Relaxed structures from a DFT study of C on Al's site in ScAl7N8 (Cm)

They can include metastable forms and reference structures, such as a clean host or a free molecule. Learned potentials proposed many of the starting structures, and made any amorphous part.

A periodic cell (Al55CN64Sc8, charge -1), relaxed in r2SCAN:
128
Lattice="-10.0372 -6.3218 -0.0035 10.0372 -6.3218 0.0035 0.0141 -6.3218 10.9645" pbc="T T T"
N -3.006 -9.452 0.019
Al 0.042 -9.494 0.029
N 2.001 -9.509 0.017
Sc -5.082 -9.313 0.043
N -2.576 -6.322 0.016
N 2.02 -6.322 0.011
Al 5.036 -6.322 0.025
N 7 -6.322 0.02
Sc -5.082 -3.331 0.042
N -3.006 -3.191 0.019
Al 0.042 -3.149 0.029
N 2.001 -3.135 0.018
Al 2.413 -11.134 0.918
Al -2.504 -11.027 0.944
Al 2.536 -7.885 0.932
Al 7.534 -7.938 0.947
Al -7.624 -7.831 0.915
Al 2.536 -4.759 0.933
N -0.609 -10.965 0.993
N -0.517 -8.052 1.025
Al -2.406 -7.897 0.955
N 4.445 -7.865 0.954
N -5.732 -7.558 1.043
N -5.732 -5.087 1.041
N 4.446 -4.779 0.954
Al -2.406 -4.746 0.955
N -0.516 -4.591 1.025
N -0.609 -1.677 0.993
C -5.183 -6.321 1.262
Al -4.991 -11.058 2.732
Al 5.046 -7.908 2.735
N -3.084 -11.072 2.76
Al 0.003 -11.05 2.755
N 1.913 -11.07 2.755
N -8.125 -7.896 2.752
N -3.033 -7.891 2.776
Al 0.072 -7.935 2.762
N 1.977 -7.927 2.766
N 6.954 -7.894 2.763
Al -4.915 -7.777 2.804
Al -4.915 -4.868 2.803
N -3.033 -4.754 2.775
Al 0.071 -4.709 2.762
N 1.977 -4.717 2.766
Al 0.003 -1.593 2.755
N 4.414 -6.322 3.527
Al -7.44 -9.456 3.643
N -0.617 -9.488 3.562
Al 2.598 -9.509 3.647
N 4.516 -9.535 3.628
N -5.522 -9.431 3.624
Al 2.531 -6.322 3.643
N -0.617 -3.155 3.562
Al -2.461 -12.644 3.661
N -0.543 -12.643 3.672
Al 2.473 -12.644 3.693
Al -2.497 -9.486 3.651
Al 7.54 -9.48 3.655
N -5.695 -6.322 3.712
Al -2.387 -6.322 3.668
N -0.476 -6.322 3.667
N -2.962 -12.644 5.484
Al 0.008 -12.643 5.528
N 1.948 -12.644 5.532
Sc -10.025 -9.482 5.483
N -7.957 -9.47 5.464
Al -4.977 -9.455 5.49
N -3.027 -9.474 5.497
Sc 0.012 -9.484 5.486
N 2.081 -9.496 5.468
Al 5.061 -9.51 5.493
N 7.011 -9.492 5.5
N -2.918 -6.322 5.488
Al 0.058 -6.322 5.521
N 2.014 -6.322 5.501
Sc 4.996 -6.322 5.498
Sc 5.049 -12.643 5.581
Al -2.476 -14.213 6.435
Al 2.554 -14.238 6.439
Al -2.476 -11.074 6.435
Al 7.585 -11.073 6.438
Al -7.464 -11.036 6.424
Al 2.554 -11.05 6.439
N -5.589 -10.924 6.422
N 4.449 -8.041 6.425
Al -2.452 -7.893 6.435
Al 2.573 -7.929 6.428
N -0.593 -14.144 6.465
N -0.592 -11.143 6.465
N 4.432 -10.962 6.505
N -5.605 -8.003 6.502
N -0.575 -7.81 6.468
N -0.575 -4.834 6.467
Al -4.994 -14.209 8.209
N -3.074 -14.24 8.236
Al 0.04 -14.213 8.223
N 1.949 -14.224 8.247
N -8.12 -11.057 8.218
Al -4.994 -11.079 8.208
Al 0.04 -11.075 8.224
N 1.949 -11.064 8.246
N -3.074 -11.048 8.235
N 6.952 -11.041 8.247
N -3.086 -7.925 8.243
Al 0.027 -7.89 8.229
N 1.918 -7.909 8.221
Al 0.027 -4.754 8.229
Al 5.043 -11.027 8.269
Al -4.995 -7.939 8.265
N -5.618 -12.644 8.887
N -0.579 -12.644 8.959
N -0.657 -6.322 8.991
Al 2.522 -15.82 9.118
Al -7.43 -12.644 9.096
Al -2.492 -12.644 9.133
Al 7.505 -12.644 9.114
N -5.628 -9.505 9.064
Al 2.522 -9.468 9.118
N 4.41 -9.461 9.068
Al -2.458 -15.786 9.155
N -0.532 -15.805 9.158
Al 2.554 -12.644 9.161
N 4.487 -12.644 9.152
Al -2.458 -9.501 9.155
N -0.531 -9.482 9.158
N -8.088 -12.644 10.902
Sc 9.931 -12.643 10.938
Sc -0.158 -12.643 10.957

A periodic cell (Al55CN64Sc8, charge -3), relaxed in r2SCAN:
128
Lattice="-10.0372 -6.3218 -0.0035 10.0372 -6.3218 0.0035 0.0141 -6.3218 10.9645" pbc="T T T"
N 1.929 -9.483 0.011
Sc -0.24 -6.338 0.021
N 1.992 -6.314 0.015
Al 5.02 -6.296 0.048
N 6.986 -6.327 0.031
Sc -5.046 -3.217 0.015
N -2.942 -3.159 0.021
Al -0.008 -3.165 0.039
N 1.909 -3.164 0.009
Al -0.016 -9.478 0.056
Al -2.643 -7.872 0.928
Al 2.513 -7.887 0.936
Al 2.523 -4.75 0.932
Al 2.552 -11.08 0.953
Al -2.472 -11.049 0.951
N -0.592 -10.992 1.022
Al -7.684 -7.886 0.953
N -5.894 -7.856 1.045
Al 7.545 -7.919 0.956
N 4.412 -7.787 0.989
C -4.66 -7.436 0.986
N 4.427 -4.772 0.976
Al -2.441 -4.729 0.963
N -0.597 -1.656 1.006
N -0.605 -8.045 1.05
N -5.702 -4.659 1.101
N -0.542 -4.591 1.061
Al -4.999 -11.048 2.735
Al 5.024 -7.896 2.748
Al -4.985 -4.789 2.722
N -3.085 -11.078 2.774
Al 0.026 -11.062 2.77
N 1.907 -11.067 2.788
N -8.175 -7.92 2.799
Al 0.026 -7.94 2.761
N 1.948 -7.926 2.78
N 6.947 -7.896 2.773
Al 10.012 -7.923 2.784
N -3.065 -4.775 2.788
Al 0.063 -4.71 2.777
N 1.969 -4.714 2.784
N -2.975 -7.917 2.909
Al -4.878 -7.776 2.881
N -0.596 -9.513 3.593
N -5.675 -6.296 3.627
Al 2.521 -6.326 3.648
N 4.407 -6.305 3.556
N -0.649 -3.165 3.581
Al -2.471 -12.648 3.673
N -0.56 -12.649 3.687
Al 2.491 -12.647 3.656
Al -7.442 -9.459 3.661
Al -2.469 -9.511 3.686
Al 2.598 -9.504 3.656
N 4.513 -9.487 3.696
Al 7.507 -9.499 3.659
N -5.524 -9.428 3.659
Al -2.387 -6.321 3.693
N -0.476 -6.314 3.695
Sc -5.044 -12.64 5.511
N -2.963 -12.647 5.5
Al 0.02 -12.646 5.523
N 1.966 -12.644 5.52
Sc 5.04 -12.623 5.525
N -7.957 -9.477 5.487
Al -4.969 -9.458 5.506
N -3.019 -9.489 5.53
Sc 0.021 -9.481 5.507
N 2.08 -9.489 5.492
Al 5.057 -9.498 5.51
N 7.01 -9.496 5.517
N -2.927 -6.316 5.513
Al 0.061 -6.322 5.534
N 2.013 -6.322 5.517
Sc 0.011 -3.169 5.493
Al -2.471 -14.218 6.441
Al 2.564 -14.233 6.438
Al 2.556 -11.051 6.442
Al -7.46 -11.04 6.449
N -5.589 -10.921 6.431
N 4.448 -8.034 6.436
Al -2.461 -7.89 6.449
N -0.586 -14.145 6.459
N -0.586 -11.152 6.468
Al -2.47 -11.081 6.451
Al 7.582 -11.077 6.453
N 4.432 -10.971 6.492
N -5.591 -7.978 6.478
Al 2.577 -7.926 6.452
N -0.581 -7.804 6.483
N -0.575 -4.838 6.482
Al -4.992 -14.215 8.21
N -3.068 -14.25 8.239
Al 0.051 -14.215 8.221
N 1.953 -14.216 8.236
Al -10.001 -11.081 8.238
N -8.117 -11.07 8.237
Al -5.003 -11.068 8.226
Al 0.043 -11.082 8.232
N 1.945 -11.066 8.243
N 6.948 -11.054 8.245
N -3.077 -11.045 8.24
Al 0.024 -7.886 8.245
N 1.91 -7.901 8.241
Al 5.036 -11.034 8.255
Al -5.008 -7.927 8.257
N -3.093 -7.92 8.254
N -0.571 -12.653 8.947
N -5.609 -12.649 8.87
N -5.662 -9.491 9.015
N 4.38 -9.468 9.008
N -0.654 -6.32 9.017
Al -2.421 -15.809 9.148
N -0.511 -15.807 9.135
Al 2.5 -15.815 9.142
Al -7.406 -12.647 9.137
Al -2.482 -12.641 9.126
Al 7.505 -12.644 9.138
N -0.54 -9.485 9.147
Al 2.506 -9.469 9.139
Al 2.538 -12.642 9.176
N 4.478 -12.635 9.159
Al -2.455 -9.498 9.161
N -2.863 -15.864 10.941
Sc -4.976 -15.677 10.924
N -8.023 -12.639 10.949
N -2.493 -12.588 10.948
Sc 10.002 -12.628 10.957

A periodic cell (Al55CN64Sc8, charge -2, atomic moments summing to 0.6 μB), relaxed in r2SCAN:
128
Lattice="-10.0372 -6.3218 -0.0035 10.0372 -6.3218 0.0035 0.0141 -6.3218 10.9645" pbc="T T T"
Al 0.04 -9.495 0.037
N 1.992 -9.507 0.023
N -2.999 -9.445 0.02
Sc -5.089 -9.305 0.044
N 2.019 -6.32 0.012
Al 5.021 -6.32 0.036
N 6.987 -6.321 0.023
Sc -5.089 -3.336 0.044
N -2.998 -3.196 0.02
Al 0.041 -3.145 0.038
N 1.992 -3.134 0.023
Al 2.45 -11.133 0.939
Al -2.515 -11.023 0.944
Al 2.531 -7.884 0.937
Al 7.522 -7.94 0.947
Al -7.586 -7.829 0.936
Al 2.531 -4.757 0.938
N -0.623 -10.967 0.997
N -0.513 -8.054 1.034
Al -2.412 -7.886 0.954
N 4.433 -7.854 0.966
N -5.728 -7.602 1.021
N -5.731 -5.038 1.018
Al -2.411 -4.755 0.954
N 4.434 -4.787 0.966
N -0.513 -4.586 1.033
N -0.623 -1.673 0.996
C -5.067 -6.317 1.162
Al -5.003 -11.049 2.737
Al 5.034 -7.913 2.74
Al -4.942 -7.734 2.748
Al -4.941 -4.909 2.746
N -3.093 -11.068 2.762
N 1.885 -11.067 2.77
Al -0.013 -11.048 2.759
N -8.152 -7.896 2.766
N -3.04 -7.885 2.776
Al 0.067 -7.934 2.767
N 1.972 -7.927 2.775
N 6.944 -7.894 2.766
Al 10.025 -7.914 2.762
N -3.038 -4.756 2.776
Al 0.067 -4.706 2.767
N 1.972 -4.714 2.776
N 4.411 -6.32 3.538
Al -2.514 -9.476 3.649
N -0.632 -9.484 3.567
Al 2.6 -9.516 3.648
N 4.514 -9.541 3.632
Al -7.438 -9.447 3.645
N -5.524 -9.421 3.628
Al 2.528 -6.321 3.647
N -0.631 -3.156 3.567
Al -2.477 -12.642 3.662
N -0.563 -12.642 3.676
Al 2.46 -12.642 3.693
Al 7.523 -9.487 3.652
N -5.721 -6.321 3.718
Al -2.397 -6.321 3.665
N -0.48 -6.321 3.674
N -2.969 -12.642 5.489
Al -0.001 -12.642 5.527
N 1.934 -12.642 5.539
Sc -10.029 -9.483 5.481
N -7.961 -9.468 5.47
N -3.032 -9.468 5.5
Sc 0.009 -9.479 5.485
N 2.077 -9.494 5.474
Al 5.053 -9.516 5.484
N 7.006 -9.494 5.503
Al -4.984 -9.446 5.481
N -2.918 -6.32 5.491
Al 0.054 -6.32 5.525
N 2.011 -6.32 5.508
Sc 4.988 -6.32 5.505
Sc 5.045 -12.642 5.566
Al -2.482 -14.216 6.433
Al 2.553 -14.234 6.44
Al -2.481 -11.068 6.433
Al 2.553 -11.051 6.44
Al 7.58 -11.072 6.442
Al -7.465 -11.033 6.432
N -5.591 -10.915 6.419
N 4.447 -8.047 6.422
Al -2.457 -7.89 6.439
Al 2.573 -7.929 6.436
N -0.598 -14.146 6.462
N -0.598 -11.137 6.462
N 4.43 -10.966 6.505
N -5.607 -7.996 6.501
N -0.578 -7.808 6.474
N -0.578 -4.832 6.473
Al -4.997 -14.213 8.207
N -3.074 -14.238 8.234
Al 0.044 -14.215 8.219
N 1.95 -14.226 8.248
Al -10.013 -11.075 8.232
N -8.124 -11.057 8.224
Al -4.997 -11.072 8.206
Al 0.044 -11.069 8.219
N 1.95 -11.059 8.247
N -3.074 -11.046 8.234
N -3.088 -7.923 8.247
Al 0.024 -7.887 8.236
N 1.913 -7.906 8.228
Al 5.037 -11.026 8.27
N 6.95 -11.041 8.251
Al -5 -7.937 8.267
N -5.623 -12.642 8.858
N -0.561 -12.642 8.939
N -0.659 -6.32 9.001
Al 2.521 -15.822 9.127
Al -7.425 -12.642 9.112
Al -2.471 -12.642 9.121
Al 7.501 -12.642 9.123
N -5.634 -9.503 9.052
Al 2.522 -9.464 9.128
N 4.403 -9.46 9.056
Al -2.459 -15.784 9.161
N -0.533 -15.803 9.159
Al 2.55 -12.643 9.165
N 4.482 -12.642 9.155
Al -2.459 -9.501 9.161
N -0.532 -9.481 9.159
N -8.081 -12.643 10.916
N -2.468 -12.642 10.956
Sc -0.171 -12.642 10.954
Sc 9.944 -12.642 10.95

A periodic cell (Al55CN64Sc8, atomic moments summing to 0.6 μB), relaxed in r2SCAN:
128
Lattice="-10.0372 -6.3218 -0.0035 10.0372 -6.3218 0.0035 0.0141 -6.3218 10.9645" pbc="T T T"
N -2.981 -9.474 0.02
Al 0.033 -9.487 0.047
N 2.028 -9.512 0.042
Sc 0.038 -6.322 0.015
N 2.103 -6.322 0.017
Al 5.053 -6.322 0.03
N 7.004 -6.322 0.03
N -2.982 -3.17 0.02
Al 0.033 -3.157 0.047
N 2.027 -3.133 0.042
N -3.355 -6.322 0.21
C -4.792 -6.321 0.686
Al 2.59 -11.153 0.922
Al -7.447 -7.814 0.919
Al -2.48 -11.046 0.954
N -0.589 -10.969 0.997
N -0.613 -7.978 0.991
Al -2.502 -7.933 1
Al 2.587 -7.9 0.954
Al 7.557 -7.919 0.958
N 4.469 -7.85 0.975
N -5.462 -7.567 0.973
N -5.461 -5.079 0.971
N 4.469 -4.794 0.974
Al -2.502 -4.711 1
N -0.613 -4.665 0.992
Al 2.587 -4.744 0.954
N -0.589 -1.675 0.997
Al -4.976 -11.075 2.744
Al 0.047 -11.053 2.748
N 1.97 -11.068 2.732
Al -9.99 -7.913 2.744
N -8.067 -7.898 2.728
Al 5.061 -7.891 2.748
N -3.071 -11.078 2.771
Al -4.946 -7.853 2.799
N -3.055 -7.894 2.812
Al 0.034 -7.92 2.757
N 1.945 -7.92 2.753
N 6.966 -7.888 2.774
Al -4.945 -4.791 2.799
N -3.055 -4.75 2.811
Al 0.034 -4.724 2.758
N 1.945 -4.724 2.753
N 4.4 -6.322 3.537
Al -7.459 -9.471 3.649
N -5.54 -9.459 3.629
N -0.606 -9.49 3.551
N 4.498 -9.507 3.633
N -5.639 -6.322 3.593
Al 2.515 -6.322 3.643
N -0.606 -3.153 3.551
Al -2.44 -12.644 3.677
N -0.513 -12.644 3.677
Al 2.515 -12.644 3.666
Al -2.49 -9.497 3.665
Al 2.578 -9.495 3.653
Al 7.547 -9.469 3.669
Al -2.412 -6.322 3.698
N -0.503 -6.322 3.678
Sc -0.015 -15.792 5.502
N -2.971 -12.644 5.495
Al 0.022 -12.643 5.534
N 1.972 -12.644 5.512
Sc 5.023 -12.644 5.527
N -7.986 -9.463 5.468
Al -4.981 -9.455 5.491
N -3.023 -9.479 5.509
Sc -0.015 -9.496 5.501
N 2.051 -9.503 5.471
Al 5.056 -9.511 5.494
N 7.014 -9.487 5.513
N -2.944 -6.322 5.508
Al 0.051 -6.322 5.528
N 2 -6.322 5.5
Sc 4.981 -6.322 5.506
Al 2.536 -14.235 6.446
Al 2.536 -11.053 6.447
Al 7.58 -11.076 6.449
Al -7.486 -11.032 6.42
N -5.612 -10.915 6.407
N 4.426 -8.05 6.41
Al -2.458 -7.889 6.446
Al 2.551 -7.934 6.424
Al -2.487 -14.205 6.452
N -0.602 -14.121 6.503
N -0.602 -11.165 6.503
Al -2.487 -11.082 6.452
N 4.422 -10.975 6.488
N -5.615 -7.99 6.485
N -0.579 -7.81 6.479
N -0.578 -4.833 6.478
Al -10.006 -11.077 8.237
N -8.116 -11.056 8.224
Al -5.031 -11.047 8.184
Al 5.051 -11.041 8.247
Al -4.985 -7.925 8.243
Al 0.031 -7.888 8.24
N 1.921 -7.91 8.228
Al 5.006 -7.919 8.187
N -3.111 -14.259 8.255
Al -0.025 -14.187 8.274
N 1.903 -14.196 8.265
Al -0.025 -11.1 8.274
N 1.903 -11.092 8.265
N -3.111 -11.029 8.255
N 6.959 -11.049 8.256
N -3.078 -7.917 8.252
N -5.59 -12.644 8.851
N -5.653 -9.478 9.03
N 4.384 -9.488 9.033
N -0.631 -6.322 9.029
Al 2.502 -15.806 9.123
Al -7.402 -12.644 9.085
N -0.76 -12.644 9.117
Al 2.595 -12.644 9.148
N 4.505 -12.644 9.149
Al 7.527 -12.644 9.135
Al 2.502 -9.483 9.123
Al -2.45 -15.804 9.159
N -0.529 -15.806 9.173
Al -2.712 -12.644 9.173
Al -2.45 -9.484 9.159
N -0.529 -9.481 9.174
N -7.964 -12.644 10.917
Sc -5.034 -15.7 10.957
Sc 10.037 -12.644 10.959
Sc -5.035 -9.588 10.957

A periodic cell (Al55CN64Sc8, charge -4, atomic moments summing to 0.6 μB), relaxed in r2SCAN:
128
Lattice="-10.0372 -6.3218 -0.0035 10.0372 -6.3218 0.0035 0.0141 -6.3218 10.9645" pbc="T T T"
N 1.923 -9.484 0
Sc -0.246 -6.342 0.021
N 2.002 -6.315 0.008
N 6.986 -6.334 0.033
Sc -5.048 -3.218 0.009
N -2.942 -3.158 0.02
Al -0.002 -3.167 0.036
Al -0.026 -9.473 0.056
Al 5.017 -6.303 0.051
C -4.667 -7.441 0.838
Al 2.54 -11.081 0.943
Al -7.663 -7.892 0.944
Al 2.504 -7.888 0.931
Al -2.733 -7.836 0.925
Al 2.533 -4.751 0.929
Al -2.478 -11.044 0.952
N -0.596 -10.995 1.022
N -0.584 -8.044 1.05
Al 7.542 -7.922 0.955
N 4.409 -7.797 0.988
N 4.427 -4.812 0.994
Al -2.426 -4.725 0.963
N -0.603 -1.661 1.005
N -5.722 -4.633 1.1
N -0.529 -4.582 1.068
N -5.922 -7.975 1.184
Al -5.001 -11.055 2.744
Al 5.015 -7.904 2.749
Al -4.983 -4.806 2.706
N -3.083 -11.079 2.777
Al 0.02 -11.066 2.768
N 1.9 -11.073 2.783
N -8.196 -7.922 2.8
Al 0.023 -7.94 2.755
N 1.953 -7.927 2.782
N 6.939 -7.9 2.772
Al 10.007 -7.924 2.782
Al -4.895 -7.803 2.751
N -3.064 -4.775 2.783
Al 0.07 -4.707 2.78
N 1.975 -4.713 2.783
N -2.969 -7.905 2.925
Al 2.503 -12.659 3.635
Al -7.417 -9.451 3.645
N -0.595 -9.516 3.593
Al 2.599 -9.511 3.65
N -5.664 -6.314 3.595
Al 2.525 -6.326 3.649
N 4.41 -6.318 3.571
N -0.656 -3.164 3.582
N -0.571 -12.651 3.685
Al -2.48 -12.648 3.673
N -5.505 -9.453 3.678
Al -2.474 -9.498 3.683
N 4.513 -9.498 3.694
Al 7.503 -9.503 3.658
Al -2.387 -6.325 3.694
N -0.469 -6.31 3.698
N -2.968 -12.65 5.502
Sc -5.051 -12.644 5.528
Al 0.024 -12.65 5.514
N 1.97 -12.648 5.507
N -7.954 -9.474 5.478
Al -4.96 -9.457 5.495
N -3.01 -9.491 5.536
Sc 0.019 -9.482 5.504
N 2.08 -9.493 5.488
Al 5.053 -9.508 5.507
N 7.006 -9.496 5.516
Sc -4.991 -6.316 5.484
N -2.922 -6.313 5.519
Al 0.062 -6.321 5.533
N 2.017 -6.322 5.522
Sc 0.017 -3.169 5.487
Al -2.473 -14.221 6.442
Al 2.57 -14.235 6.43
Al -2.47 -11.083 6.449
Al 2.562 -11.058 6.431
Al -7.455 -11.034 6.444
N -5.587 -10.911 6.427
N 4.45 -8.048 6.441
Al -2.46 -7.89 6.447
N -0.586 -14.148 6.452
N -0.584 -11.157 6.461
Al 7.581 -11.075 6.453
N 4.438 -10.989 6.482
N -5.587 -7.977 6.472
Al 2.58 -7.931 6.453
N -0.58 -7.803 6.482
N -0.575 -4.836 6.48
Al -4.992 -14.218 8.229
N -3.065 -14.248 8.239
Al 0.054 -14.218 8.214
N 1.957 -14.217 8.228
Al -10.006 -11.078 8.237
N -8.126 -11.066 8.226
Al -5.005 -11.062 8.216
Al 0.047 -11.087 8.224
N 1.947 -11.071 8.231
N 6.947 -11.053 8.243
N -3.077 -11.046 8.238
Al -5.009 -7.925 8.248
Al 0.02 -7.888 8.244
N 1.902 -7.904 8.236
Al 5.032 -11.034 8.252
N -3.092 -7.918 8.254
N -5.635 -12.639 8.822
N -0.56 -12.657 8.932
N -5.666 -9.487 9.006
N 4.372 -9.473 9
N -0.659 -6.321 9.014
N -0.516 -15.806 9.13
Al 2.497 -15.817 9.136
Al -7.417 -12.644 9.131
Al -2.471 -12.641 9.128
Al 7.5 -12.64 9.141
N -0.544 -9.491 9.142
Al 2.505 -9.474 9.132
Al -2.43 -15.806 9.158
Al 2.539 -12.643 9.174
N 4.48 -12.64 9.155
Al -2.457 -9.501 9.16
N -2.859 -15.868 10.943
Sc -4.997 -15.678 10.949
N -8.035 -12.635 10.939
N -2.43 -12.565 10.938
Sc 10.001 -12.634 10.96
N 1.917 -9.496 10.956

A periodic cell (Al55CN64Sc8, charge +1), relaxed in r2SCAN:
128
Lattice="-10.0372 -6.3218 -0.0035 10.0372 -6.3218 0.0035 0.0141 -6.3218 10.9645" pbc="T T T"
N -2.993 -9.482 0.019
Al 0.032 -9.487 0.046
N 2.042 -9.518 0.046
Sc 0.044 -6.322 0.015
N 2.107 -6.322 0.017
Al 5.06 -6.322 0.022
N 7.011 -6.322 0.028
N -2.993 -3.162 0.019
Al 0.032 -3.157 0.046
N 2.041 -3.126 0.046
N -3.417 -6.322 0.251
C -4.806 -6.322 0.631
Al 2.545 -11.156 0.936
Al -7.492 -7.81 0.933
Al -2.479 -11.052 0.957
N -0.587 -10.966 0.999
Al -2.505 -7.963 1.008
N -0.625 -7.974 0.988
Al 2.591 -7.897 0.955
N 4.475 -7.851 0.968
Al 7.558 -7.913 0.961
N -5.439 -7.518 0.961
N -5.439 -5.125 0.96
N 4.475 -4.793 0.967
Al -2.505 -4.681 1.008
N -0.625 -4.67 0.988
Al 2.591 -4.747 0.955
N -0.587 -1.677 0.998
Al -4.973 -11.082 2.739
N 1.969 -11.069 2.74
Al -9.997 -7.913 2.75
N -8.068 -7.896 2.736
N 1.942 -7.92 2.748
Al 5.065 -7.884 2.743
N 1.942 -4.724 2.748
N -3.071 -11.079 2.772
Al 0.04 -11.052 2.754
Al -4.943 -7.861 2.835
N -3.062 -7.896 2.813
Al 0.031 -7.918 2.758
N 6.967 -7.887 2.775
Al -4.943 -4.782 2.835
N -3.063 -4.748 2.812
Al 0.031 -4.725 2.758
N 4.396 -6.322 3.53
N -5.545 -9.462 3.619
N -0.608 -9.488 3.551
N 4.493 -9.503 3.623
N -5.64 -6.322 3.588
Al 2.51 -6.322 3.641
N -0.608 -3.155 3.551
Al -2.438 -12.644 3.68
N -0.512 -12.644 3.68
Al 2.507 -12.644 3.676
Al -7.467 -9.476 3.651
Al -2.489 -9.502 3.672
Al 2.571 -9.489 3.654
Al 7.548 -9.463 3.675
Al -2.41 -6.322 3.705
N -0.508 -6.322 3.675
Sc -0.013 -15.792 5.502
N -2.971 -12.643 5.497
Al 0.021 -12.643 5.539
N 1.973 -12.644 5.517
Sc 5.017 -12.643 5.537
N -7.983 -9.465 5.468
Al -4.984 -9.461 5.497
N -3.029 -9.48 5.51
Sc -0.013 -9.495 5.502
N 2.054 -9.5 5.471
Al 5.053 -9.504 5.501
N 7.008 -9.485 5.513
N -2.951 -6.322 5.507
Al 0.049 -6.322 5.528
N 1.998 -6.322 5.496
Sc 4.983 -6.321 5.496
Al -2.487 -14.206 6.448
Al 2.534 -14.237 6.448
Al -2.486 -11.08 6.448
Al 7.578 -11.075 6.448
Al -7.489 -11.035 6.418
Al 2.534 -11.05 6.448
N -5.612 -10.925 6.414
N 4.425 -8.04 6.418
Al -2.459 -7.89 6.445
Al 2.549 -7.93 6.422
N -0.602 -14.123 6.506
N -0.602 -11.164 6.506
N 4.421 -10.97 6.489
N -5.616 -7.995 6.485
N -0.58 -7.811 6.477
N -0.58 -4.832 6.476
Al -10.007 -11.078 8.234
N -8.115 -11.057 8.225
Al -5.033 -11.054 8.191
Al 5.053 -11.04 8.245
Al -4.984 -7.925 8.241
Al 0.03 -7.887 8.237
N 1.922 -7.909 8.229
Al 5.005 -7.912 8.194
N -3.111 -14.257 8.26
Al -0.019 -14.193 8.273
N 1.905 -14.197 8.268
Al -0.019 -11.094 8.273
N 1.905 -11.09 8.268
N -3.111 -11.03 8.259
N 6.959 -11.047 8.255
N -3.079 -7.919 8.251
N -5.587 -12.644 8.899
N -5.65 -9.479 9.036
N 4.387 -9.486 9.04
N -0.632 -6.322 9.025
Al 2.501 -15.806 9.12
Al -7.412 -12.644 9.084
Al -2.673 -12.643 9.121
N -0.755 -12.643 9.117
Al 2.599 -12.644 9.146
N 4.508 -12.644 9.145
Al 7.527 -12.644 9.13
Al 2.501 -9.481 9.12
Al -2.448 -15.808 9.157
N -0.528 -15.807 9.177
Al -2.448 -9.479 9.156
N -0.528 -9.48 9.177
N -7.973 -12.644 10.922
Sc -5.038 -15.711 10.952
Sc 10.02 -12.644 10.954
Sc -5.038 -9.576 10.952

A periodic cell (Al27CN32Sc4, charge +1), relaxed in r2SCAN:
64
Lattice="-5.0116 6.3218 5.4805 5.0116 6.3218 -5.4805 -5.0257 6.3218 -5.484" pbc="T T T"
Al 0.033 11.04 -8.269
N -0.612 9.498 -7.433
Al -2.503 9.473 -7.347
Al -2.415 12.634 -7.332
N -0.499 12.63 -7.341
N 1.654 6.309 -5.466
N -2.994 9.449 -5.478
Sc 0.001 9.435 -5.511
Al -4.984 9.482 -5.473
N 2.066 9.499 -5.519
N -2.934 12.63 -5.507
Al -4.986 15.781 -5.474
N -2.995 15.815 -5.477
C 0.066 6.307 -5.417
N -0.445 7.546 -4.697
Al -2.426 7.825 -4.598
Al 2.484 7.917 -4.571
Al -2.451 11.065 -4.552
Al -2.453 14.197 -4.552
N -5.662 17.29 -4.551
N -5.66 7.974 -4.549
N -5.584 10.977 -4.463
N -0.563 11.128 -4.514
N -5.586 14.287 -4.462
N -3.045 4.725 -2.796
Al 0.07 4.809 -2.794
Al 0.069 7.812 -2.792
Al -4.978 7.9 -2.786
N -3.045 7.895 -2.795
N 1.954 4.745 -2.744
N 1.955 7.875 -2.75
Al -4.956 11.02 -2.687
N -3.068 11.027 -2.739
Al 0.032 11.077 -2.744
Al -4.959 14.242 -2.686
N -3.071 14.237 -2.741
N -0.623 6.309 -1.971
N -5.625 9.444 -1.955
Al -2.423 3.168 -1.866
N -0.499 3.196 -1.891
Al -2.505 6.31 -1.873
N -0.502 9.427 -1.892
Al -7.516 9.466 -1.864
Al -2.426 9.45 -1.862
Al -2.594 12.633 -1.852
N -0.69 12.631 -1.928
Al -7.424 12.632 -1.792
N -5.453 12.63 -1.545
Al -4.962 6.309 0.001
N -3.005 6.31 -0.011
Sc 0.013 6.312 -0.019
N -2.949 9.445 -0.034
Sc -5.014 9.504 -0.034
N -7.988 12.633 -0.024
N -5.46 11.394 0.78
Al -2.452 4.727 0.938
Al -2.454 7.893 0.938
Al -2.529 11.027 0.913
Al -7.439 11.119 0.881
N -5.576 7.812 0.967
Al -4.983 7.865 2.737
N -3.048 4.761 2.76
N -3.051 7.857 2.76
Sc -4.999 6.31 5.456

A periodic cell (Al27CN32Sc4, charge +1), relaxed in r2SCAN:
64
Lattice="-5.0116 6.3218 5.4805 5.0116 6.3218 -5.4805 -5.0257 6.3218 -5.484" pbc="T T T"
Al 0.018 11.05 -8.254
N -0.628 9.502 -7.429
Al -2.518 9.471 -7.336
Al -2.432 12.638 -7.308
N -0.518 12.64 -7.327
N -3.004 9.447 -5.466
Sc -0.025 9.435 -5.506
Al -5 9.481 -5.465
N 2.04 9.495 -5.506
N -2.954 12.637 -5.485
Al -5 15.795 -5.468
N -3.005 15.83 -5.464
N 1.629 6.316 -5.42
C 0.088 6.316 -5.284
N -0.448 7.542 -4.656
Al -2.444 7.825 -4.583
Al 2.472 7.928 -4.541
N -5.674 7.974 -4.54
N -5.608 10.97 -4.472
Al -2.469 11.068 -4.537
N -0.582 11.13 -4.507
Al -2.468 14.208 -4.539
N -5.606 14.308 -4.471
N -5.673 17.303 -4.538
N -3.06 4.733 -2.783
Al 0.058 4.808 -2.751
Al 0.057 7.825 -2.752
Al -4.996 7.908 -2.774
N -3.062 7.9 -2.784
N 1.941 4.749 -2.724
N 1.94 7.883 -2.722
Al -4.989 11.036 -2.694
N -3.094 11.033 -2.728
Al 0.008 11.084 -2.736
Al -4.986 14.24 -2.695
N -3.091 14.242 -2.729
Al -2.448 3.171 -1.852
N -0.523 3.195 -1.876
Al -2.523 6.317 -1.858
N -0.64 6.317 -1.948
N -0.526 9.438 -1.879
Al -7.532 9.484 -1.854
N -5.643 9.454 -1.944
Al -2.45 9.46 -1.852
N -0.718 12.639 -1.917
Al -7.426 12.638 -1.807
Al -2.627 12.637 -1.839
N -5.487 12.638 -1.648
Al -4.98 6.314 0.012
N -3.027 6.316 -0.001
Sc -0.01 6.317 0.002
Sc -5.035 9.519 -0.023
N -2.972 9.459 -0.025
N -7.989 12.64 -0.026
N -5.46 11.411 0.827
Al -2.476 4.729 0.942
Al -2.474 7.902 0.941
Al -2.537 11.027 0.936
Al -7.456 11.132 0.896
N -5.592 7.822 0.972
Al -5.003 7.871 2.744
N -3.078 4.766 2.762
N -3.076 7.867 2.761
Sc -5.004 6.317 5.459
